Relaxed structures: R-3m CuCrO2(1-102) on I-4 ZnAl2Te4(100)

4 cells of CuCrO2(1-102) on 1 of ZnAl2Te4(100), with [1-10-1] along [010]; the film is strained by +0.7% and −0.4% in the plane and −0.1% along its normal. The learned potential PET-MAD placed the film on the substrate, for up to three pairs of terminations. DFT then relaxed up to 6 Å on each side of the interface, with the rest of the substrate held and the rest of the film rigid, and the same atoms of each slab alone.

The interface (12 Al, 32 Cr, 32 Cu, 64 O, 24 Te and 6 Zn atoms), relaxed in r2SCAN+rVV10:
170
Lattice="6.006 0 0 0 11.8358 0 0 0 51.84" pbc="T T F"
Te 4.556 7.337 6.539
Te 1.445 10.41 6.622
Al 5.968 8.815 8.044
Zn 3.402 6.426 8.566
Al 2.594 11.357 8.636
Te 1.428 1.603 9.644
Te 4.589 4.353 9.674
Te 1.482 7.556 9.875
Te 4.514 10.209 9.866
Zn 6.002 0.029 11.283
Al 3.015 2.972 11.275
Al 0.005 5.905 11.27
Te 4.437 7.488 12.684
Te 1.59 10.266 12.704
Te 1.413 4.348 12.84
Te 4.572 1.57 12.86
Al 3.003 0 14.273
Zn 3.003 5.918 14.273
Al 0 8.877 14.273
Te 1.434 1.57 15.687
Te 4.593 4.348 15.707
Te 4.416 10.266 15.843
Te 1.569 7.488 15.863
Zn 0 0 17.276
Al 3.003 2.959 17.276
Al 0 5.918 17.276
Te 4.437 7.488 18.69
Te 1.59 10.266 18.71
Te 1.413 4.348 18.846
Te 4.572 1.57 18.866
Zn 3 5.956 20.275
Al 5.996 8.894 20.279
Al 3.001 11.815 20.294
Te 1.497 1.633 21.669
Te 4.502 4.296 21.694
Te 1.581 7.548 21.91
Te 4.434 10.269 21.894
Al 0.445 5.437 22.899
Zn 5.675 0.48 23.075
Al 2.99 2.937 23.478
Te 1.577 4.525 24.938
Te 4.151 1.192 24.968
O 0.096 5.969 27.349
O 0.108 8.908 27.334
O 0.136 0.017 27.355
O 0.128 3.021 27.407
Cr 4.993 1.521 27.762
Cr 4.999 7.445 27.85
Cr 5.02 10.398 27.846
Cu 1.877 0.026 27.872
Cu 1.876 3.003 27.895
Cr 5.007 4.48 27.862
Cu 1.855 5.975 27.868
Cu 1.858 8.913 27.862
O 3.69 0.035 28.224
O 3.688 3.004 28.222
O 3.67 5.966 28.227
O 3.673 8.924 28.221
O 5.334 1.519 29.689
O 5.33 4.49 29.743
O 5.325 7.44 29.733
O 5.333 10.39 29.733
Cr 4.102 0.045 30.167
Cu 1.11 1.517 30.17
Cr 4.101 2.992 30.17
Cu 1.111 4.48 30.191
Cr 4.085 5.96 30.18
Cu 1.106 7.442 30.184
Cr 4.085 8.921 30.175
Cu 1.114 10.402 30.182
O 2.881 1.52 30.672
O 2.88 4.475 30.677
O 2.872 7.441 30.678
O 2.881 10.403 30.677
O 4.582 0.041 32.098
O 4.582 2.997 32.098
O 4.58 5.958 32.1
O 4.58 8.916 32.098
Cu 0.351 0.038 32.599
Cr 3.354 1.514 32.599
Cu 0.351 2.997 32.599
Cr 3.354 4.473 32.599
Cu 0.351 5.956 32.599
Cr 3.354 7.432 32.599
Cu 0.351 8.915 32.599
Cr 3.354 10.391 32.599
O 2.141 0.077 33.102
O 2.141 3.036 33.102
O 2.141 5.995 33.102
O 2.141 8.954 33.102
O 3.866 1.475 34.525
O 3.866 4.434 34.525
O 3.866 7.393 34.525
O 3.866 10.351 34.525
Cr 2.653 0.034 35.029
Cu 5.655 1.517 35.029
Cr 2.653 2.993 35.029
Cu 5.655 4.476 35.029
Cr 2.653 5.952 35.029
Cu 5.655 7.435 35.029
Cr 2.653 8.911 35.029
Cu 5.655 10.394 35.029
O 1.439 1.556 35.532
O 1.439 4.515 35.532
O 1.439 7.474 35.532
O 1.439 10.433 35.532
O 3.164 2.954 36.955
O 3.164 5.913 36.955
O 3.164 8.872 36.955
O 3.164 11.831 36.955
Cu 4.954 0.038 37.459
Cr 1.951 1.514 37.459
Cu 4.954 2.997 37.459
Cr 1.951 4.473 37.459
Cu 4.954 5.956 37.459
Cr 1.951 7.432 37.459
Cu 4.954 8.915 37.459
Cr 1.951 10.391 37.459
O 0.737 0.077 37.962
O 0.737 3.036 37.962
O 0.737 5.995 37.962
O 0.737 8.954 37.962
O 2.462 1.475 39.385
O 2.462 4.434 39.385
O 2.462 7.393 39.385
O 2.462 10.351 39.385
Cr 1.249 0.034 39.889
Cu 4.252 1.517 39.889
Cr 1.249 2.993 39.889
Cu 4.252 4.476 39.889
Cr 1.249 5.952 39.889
Cu 4.252 7.435 39.889
Cr 1.249 8.911 39.889
Cu 4.252 10.394 39.889
O 0.035 1.556 40.392
O 0.035 4.515 40.392
O 0.035 7.474 40.392
O 0.035 10.433 40.392
O 1.7 0.055 41.825
O 1.7 3.013 41.825
O 1.7 5.972 41.825
O 1.7 8.931 41.825
Cu 3.481 0.055 42.291
Cr 0.501 1.536 42.342
Cu 3.481 3.014 42.291
Cr 0.501 4.495 42.342
Cu 3.481 5.973 42.291
Cr 0.501 7.454 42.342
Cu 3.481 8.931 42.291
Cr 0.501 10.413 42.342
O 5.267 0.058 42.767
O 5.267 3.017 42.767
O 5.267 5.976 42.767
O 5.267 8.935 42.767
O 0.875 1.534 44.331
O 0.875 4.493 44.331
O 0.875 7.452 44.331
O 0.875 10.411 44.331
Cr 5.51 0.064 44.686
Cu 2.712 1.538 44.702
Cr 5.51 3.023 44.686
Cu 2.712 4.497 44.702
Cr 5.51 5.982 44.686
Cu 2.712 7.455 44.702
Cr 5.51 8.941 44.686
Cu 2.712 10.414 44.702
O 4.487 1.543 45.256
O 4.487 4.502 45.256
O 4.487 7.461 45.256
O 4.487 10.42 45.256

The strained slab of R-3m CuCrO2(1-102) alone (32 Cr, 32 Cu and 64 O atoms), relaxed in r2SCAN+rVV10:
128
Lattice="6.006 0 0 0 11.8358 0 0 0 32" pbc="T T F"
O 0.114 0.045 7.096
O 0.114 3.004 7.096
O 0.114 5.963 7.096
O 0.114 8.921 7.096
Cu 1.861 0.045 7.621
Cr 5.014 1.524 7.591
Cu 1.861 3.004 7.621
Cr 5.014 4.484 7.591
Cu 1.861 5.963 7.621
Cr 5.014 7.442 7.591
Cu 1.861 8.922 7.621
Cr 5.014 10.401 7.591
O 3.679 0.046 7.967
O 3.679 3.005 7.967
O 3.679 5.964 7.966
O 3.679 8.923 7.966
O 5.323 1.527 9.479
O 5.323 4.486 9.479
O 5.323 7.445 9.479
O 5.323 10.403 9.479
Cr 4.082 0.047 9.924
Cu 1.105 1.527 9.925
Cr 4.082 3.006 9.924
Cu 1.105 4.486 9.925
Cr 4.082 5.965 9.924
Cu 1.105 7.445 9.925
Cr 4.082 8.924 9.924
Cu 1.105 10.404 9.925
O 2.869 1.528 10.43
O 2.869 4.487 10.43
O 2.869 7.446 10.43
O 2.869 10.405 10.43
O 4.561 0.049 11.854
O 4.561 3.008 11.854
O 4.561 5.967 11.854
O 4.561 8.926 11.854
Cu 0.33 0.049 12.359
Cr 3.333 1.525 12.359
Cu 0.33 3.008 12.359
Cr 3.333 4.484 12.359
Cu 0.33 5.967 12.359
Cr 3.333 7.443 12.359
Cu 0.33 8.926 12.359
Cr 3.333 10.402 12.359
O 2.119 0.088 12.862
O 2.119 3.047 12.862
O 2.119 6.006 12.862
O 2.119 8.965 12.862
O 3.845 1.486 14.285
O 3.845 4.445 14.285
O 3.845 7.404 14.285
O 3.845 10.363 14.285
Cr 2.631 0.046 14.789
Cu 5.634 1.529 14.789
Cr 2.631 3.005 14.789
Cu 5.634 4.488 14.789
Cr 2.631 5.963 14.789
Cu 5.634 7.447 14.789
Cr 2.631 8.922 14.789
Cu 5.634 10.405 14.789
O 1.418 1.567 15.292
O 1.418 4.526 15.292
O 1.418 7.485 15.292
O 1.418 10.444 15.292
O 3.143 0.006 16.715
O 3.143 2.965 16.715
O 3.143 5.924 16.715
O 3.143 8.883 16.715
Cu 4.933 0.049 17.22
Cr 1.93 1.525 17.219
Cu 4.933 3.008 17.22
Cr 1.93 4.484 17.219
Cu 4.933 5.967 17.22
Cr 1.93 7.443 17.219
Cu 4.933 8.926 17.22
Cr 1.93 10.402 17.219
O 0.716 0.088 17.722
O 0.716 3.047 17.722
O 0.716 6.006 17.722
O 0.716 8.965 17.722
O 2.441 1.486 19.146
O 2.441 4.445 19.146
O 2.441 7.404 19.146
O 2.441 10.363 19.146
Cr 1.228 0.046 19.649
Cu 4.231 1.529 19.65
Cr 1.228 3.005 19.649
Cu 4.231 4.488 19.65
Cr 1.228 5.963 19.649
Cu 4.231 7.447 19.65
Cr 1.228 8.922 19.649
Cu 4.231 10.405 19.65
O 0.014 1.567 20.152
O 0.014 4.526 20.152
O 0.014 7.485 20.152
O 0.014 10.444 20.152
O 1.679 0.066 21.586
O 1.679 3.025 21.586
O 1.679 5.984 21.586
O 1.679 8.943 21.586
Cu 3.46 0.066 22.051
Cr 0.48 1.548 22.102
Cu 3.46 3.025 22.051
Cr 0.48 4.506 22.102
Cu 3.46 5.984 22.051
Cr 0.48 7.465 22.102
Cu 3.46 8.943 22.051
Cr 0.48 10.424 22.102
O 5.246 0.069 22.527
O 5.246 3.028 22.527
O 5.246 5.987 22.527
O 5.246 8.946 22.527
O 0.854 1.546 24.091
O 0.854 4.505 24.091
O 0.854 7.463 24.091
O 0.854 10.422 24.091
Cr 5.488 0.075 24.446
Cr 5.488 3.034 24.446
Cr 5.488 5.993 24.446
Cr 5.488 8.952 24.446
Cu 2.69 1.549 24.462
Cu 2.69 4.508 24.462
Cu 2.69 7.467 24.462
Cu 2.69 10.426 24.462
O 4.466 1.555 25.016
O 4.466 4.513 25.016
O 4.466 7.473 25.016
O 4.466 10.431 25.016
